Relaxed surfaces of WCu2S7 (P21)

Miller indices refer to the conventional cell with roughly a = 5.4 Å, b = 5.4 Å, c = 16.0 Å, beta = 92.0°. A slab's termination, or an adsorbate's site, needn't be the most stable one. Unless it was free, the lattice is the bulk crystal's, which may come from another functional.

A (001) slab (4 Cu, 14 S and 2 W atoms), relaxed in r2SCAN+D4 with the first 7 atoms held:
20
Lattice="5.3864 0 0 0 5.41 0 0 0 27.9859" pbc="T T F"
S 2.213 0.053 12.944
S 4.795 2.881 12.931
Cu 3.511 1.466 14.224
Cu 0.813 4.165 14.23
W 3.507 4.17 14.22
S 4.792 0.048 15.512
S 2.226 2.878 15.512
S 0.486 4.926 7.408
S 0.223 1.53 7.711
S 2.494 4.539 7.702
S 0.341 1.868 9.738
S 2.638 4.256 9.733
S 2.342 2.249 10.083
S 2.098 0.177 18.037
S 4.92 2.75 18.037
W 0.816 1.464 19.335
Cu 3.509 1.464 19.319
Cu 0.816 4.169 19.319
S 4.913 0.17 20.616
S 2.106 2.757 20.616

A (001) slab (4 Cu, 14 S and 2 W atoms), relaxed in r2SCAN+D4:
20
Lattice="5.3864 0 0 0 5.41 0 0 0 28.3025" pbc="T T F"
S 0.643 0.168 7.356
S 3.456 2.755 7.357
W 4.745 1.463 8.641
Cu 2.053 1.459 8.65
Cu 4.741 4.169 8.655
S 3.461 0.179 9.941
S 0.647 2.751 9.93
S 0.529 4.96 12.791
S 0.249 1.558 13.139
S 2.529 4.563 13.13
S 0.355 1.858 15.173
S 2.634 4.263 15.164
S 2.354 2.255 15.511
S 2.236 0.046 18.373
S 4.808 2.884 18.361
Cu 3.528 1.464 19.647
Cu 0.831 4.164 19.652
W 3.525 4.168 19.662
S 4.813 0.05 20.946
S 2.24 2.873 20.946
